Relaxed structures: Im-3m Nb(100) on I-4 ZnGa2S4(100)

10 cells of Nb(100) on 2 of ZnGa2S4(100), with [013] along [001]; the film is strained by +1.4% and −0.8% in the plane and −0.2% along its normal. The learned potential PET-MAD placed the film on the substrate, for up to three pairs of terminations. DFT then relaxed up to 6 Å on each side of the interface, with the rest of the substrate held and the rest of the film rigid, and the same atoms of each slab alone.

The interface (Ga28Nb70S56Zn14), relaxed in r2SCAN+rVV10:
168
Lattice="0 10.3367 0 -10.5575 0 0 0 0 43.2" pbc="T T F"
S -9.185 1.212 7.148
S -3.906 1.212 7.148
S -6.634 3.956 7.261
S -1.355 3.956 7.261
Ga -7.953 2.518 8.389
Ga -2.674 2.518 8.389
Zn -10.253 0.399 8.871
Zn -4.974 0.399 8.871
Ga -5.607 4.748 8.984
Ga -0.328 4.748 8.984
S -6.607 6.545 9.901
S -1.328 6.545 9.901
S -9.174 8.983 9.944
S -3.896 8.983 9.944
S -6.657 1.396 10.008
S -1.378 1.396 10.008
S -9.187 3.785 9.993
S -3.908 3.785 9.993
Zn -7.941 5.214 11.327
Zn -2.662 5.214 11.327
Ga -10.542 7.769 11.301
Ga -5.263 7.769 11.301
Ga -7.892 10.332 11.292
Ga -2.613 10.332 11.292
S -9.246 1.339 12.565
S -3.967 1.339 12.565
S -6.547 3.832 12.604
S -1.269 3.832 12.604
S -6.651 8.981 12.638
S -1.372 8.981 12.638
S -9.227 6.544 12.7
S -3.949 6.544 12.7
Zn -5.279 0 13.943
Zn 0 0 13.943
Ga -7.918 2.584 13.943
Ga -2.639 2.584 13.943
Ga -5.279 5.168 13.943
Ga 0 5.168 13.943
S -6.616 6.524 15.203
S -1.337 6.524 15.203
S -9.178 8.981 15.246
S -3.899 8.981 15.246
S -6.581 1.356 15.323
S -1.302 1.356 15.323
S -9.298 3.813 15.28
S -4.019 3.813 15.28
Ga -7.918 0 16.582
Ga -2.639 0 16.582
Zn -7.918 5.168 16.582
Zn -2.639 5.168 16.582
Ga -5.279 7.753 16.582
Ga 0 7.753 16.582
S -9.255 1.356 17.842
S -3.976 1.356 17.842
S -6.538 3.813 17.885
S -1.26 3.813 17.885
S -6.659 8.981 17.919
S -1.38 8.981 17.919
S -9.221 6.524 17.962
S -3.942 6.524 17.962
Zn -5.279 0 19.222
Zn 0 0 19.222
Ga -7.918 2.584 19.222
Ga -2.639 2.584 19.222
Ga -5.279 5.168 19.222
Ga 0 5.168 19.222
S -6.667 6.464 20.434
S -3.819 8.924 20.403
S -9.329 8.798 20.461
S -6.59 1.342 20.573
S -1.353 1.309 20.611
S -4.009 3.833 20.573
S -9.23 3.898 20.596
S -1.214 6.601 20.553
Ga -7.991 10.175 21.59
Ga -5.329 7.782 21.659
Zn -2.553 5.238 21.756
Ga -2.697 10.271 21.873
Zn -7.882 5.272 22.103
Ga -10.477 7.681 22.147
S -9.307 1.265 22.782
S -1.266 3.689 22.89
S -6.712 8.94 22.9
S -3.87 6.672 23.122
S -4.214 0.88 23.256
S -6.374 4.16 23.415
S -1.262 9.133 23.372
Ga -7.307 2.052 23.712
S -9.151 6.633 23.722
Ga -3.246 2.913 23.761
Zn -9.446 0.178 24.831
Zn -3.143 8.303 24.764
Ga -1.253 4.612 25.01
Ga -4.08 5.469 25.145
S -8.617 3.422 25.519
S -2.014 1.259 25.551
S -6.389 9.53 25.602
S -5.333 2.38 25.708
Nb -4.226 0.247 26.092
Nb -9.593 5.604 26.133
Nb -8.462 8.277 26.096
Nb -6.468 4.467 26.162
Nb -0.995 9.424 26.175
Nb -7.38 1.29 26.353
Nb -0.034 2.347 26.4
Nb -3.246 3.305 26.437
Nb -5.355 7.554 26.47
Nb -1.979 6.532 26.623
Nb -9.547 0.245 27.903
Nb -7.474 6.486 27.905
Nb -3.177 8.587 27.914
Nb -1.08 4.391 28.031
Nb -4.285 5.477 28.003
Nb -10.53 7.538 27.967
Nb -2.133 1.266 28.081
Nb -8.48 3.408 28.062
Nb -6.37 9.56 28.109
Nb -5.33 2.327 28.161
Nb -6.384 4.459 29.648
Nb -9.541 5.455 29.637
Nb -2.154 6.497 29.636
Nb -5.301 7.522 29.613
Nb -8.506 8.552 29.601
Nb -1.076 9.584 29.609
Nb -4.224 0.256 29.669
Nb -7.454 1.312 29.672
Nb -0.042 2.354 29.659
Nb -3.216 3.417 29.692
Nb -9.541 0.3 31.274
Nb -2.151 1.334 31.274
Nb -5.318 2.368 31.274
Nb -8.485 3.401 31.274
Nb -1.095 4.435 31.274
Nb -4.262 5.468 31.274
Nb -7.429 6.502 31.274
Nb -0.039 7.536 31.274
Nb -3.206 8.569 31.274
Nb -6.373 9.603 31.274
Nb -4.263 0.301 32.933
Nb -7.431 1.335 32.933
Nb -0.04 2.369 32.933
Nb -3.208 3.402 32.933
Nb -6.375 4.436 32.933
Nb -9.542 5.47 32.933
Nb -2.152 6.504 32.933
Nb -5.319 7.537 32.933
Nb -8.486 8.571 32.933
Nb -1.096 9.604 32.933
Nb -9.54 0.299 34.591
Nb -2.15 1.332 34.591
Nb -5.317 2.366 34.591
Nb -8.484 3.4 34.591
Nb -1.094 4.433 34.591
Nb -4.261 5.467 34.591
Nb -7.428 6.501 34.591
Nb -0.038 7.534 34.591
Nb -3.205 8.568 34.591
Nb -6.373 9.602 34.591
Nb -4.259 0.295 36.05
Nb -7.426 1.329 36.05
Nb -0.036 2.363 36.05
Nb -3.203 3.396 36.05
Nb -6.371 4.43 36.05
Nb -9.538 5.464 36.05
Nb -2.148 6.497 36.05
Nb -5.315 7.531 36.05
Nb -8.482 8.565 36.05
Nb -1.092 9.598 36.05

The strained slab of Im-3m Nb(100) alone (Nb70), relaxed in r2SCAN+rVV10:
70
Lattice="0 10.3367 0 -10.5575 0 0 0 0 23.04" pbc="T T F"
Nb -4.276 0.248 6.771
Nb -7.444 1.282 6.771
Nb -0.053 2.316 6.771
Nb -3.221 3.349 6.771
Nb -6.388 4.383 6.771
Nb -9.555 5.417 6.771
Nb -2.165 6.45 6.771
Nb -5.332 7.484 6.771
Nb -8.499 8.518 6.771
Nb -1.109 9.551 6.771
Nb -9.556 0.253 8.21
Nb -2.165 1.286 8.21
Nb -5.332 2.32 8.21
Nb -8.5 3.353 8.21
Nb -1.109 4.387 8.21
Nb -4.277 5.421 8.21
Nb -7.444 6.455 8.21
Nb -0.054 7.488 8.21
Nb -3.221 8.522 8.21
Nb -6.388 9.556 8.21
Nb -4.276 0.255 9.864
Nb -7.444 1.289 9.864
Nb -0.053 2.323 9.864
Nb -3.221 3.356 9.864
Nb -6.388 4.39 9.864
Nb -9.555 5.424 9.864
Nb -2.165 6.457 9.864
Nb -5.332 7.491 9.864
Nb -8.499 8.525 9.864
Nb -1.109 9.558 9.864
Nb -9.555 0.257 11.517
Nb -2.164 1.291 11.517
Nb -5.332 2.325 11.517
Nb -8.499 3.358 11.517
Nb -1.109 4.392 11.517
Nb -4.276 5.426 11.517
Nb -7.443 6.459 11.517
Nb -0.053 7.493 11.517
Nb -3.22 8.527 11.517
Nb -6.388 9.56 11.517
Nb -4.277 0.259 13.176
Nb -7.444 1.292 13.176
Nb -0.054 2.326 13.176
Nb -3.221 3.36 13.176
Nb -6.389 4.393 13.176
Nb -9.556 5.427 13.176
Nb -2.166 6.461 13.176
Nb -5.333 7.494 13.176
Nb -8.5 8.528 13.176
Nb -1.11 9.562 13.176
Nb -9.554 0.256 14.834
Nb -2.164 1.289 14.834
Nb -5.331 2.323 14.834
Nb -8.498 3.357 14.834
Nb -1.108 4.39 14.834
Nb -4.275 5.424 14.834
Nb -7.442 6.458 14.834
Nb -0.052 7.491 14.834
Nb -3.219 8.525 14.834
Nb -6.387 9.559 14.834
Nb -4.273 0.252 16.293
Nb -7.44 1.286 16.293
Nb -0.05 2.32 16.293
Nb -3.217 3.353 16.293
Nb -6.385 4.387 16.293
Nb -9.552 5.421 16.293
Nb -2.162 6.454 16.293
Nb -5.329 7.488 16.293
Nb -8.496 8.522 16.293
Nb -1.106 9.555 16.293
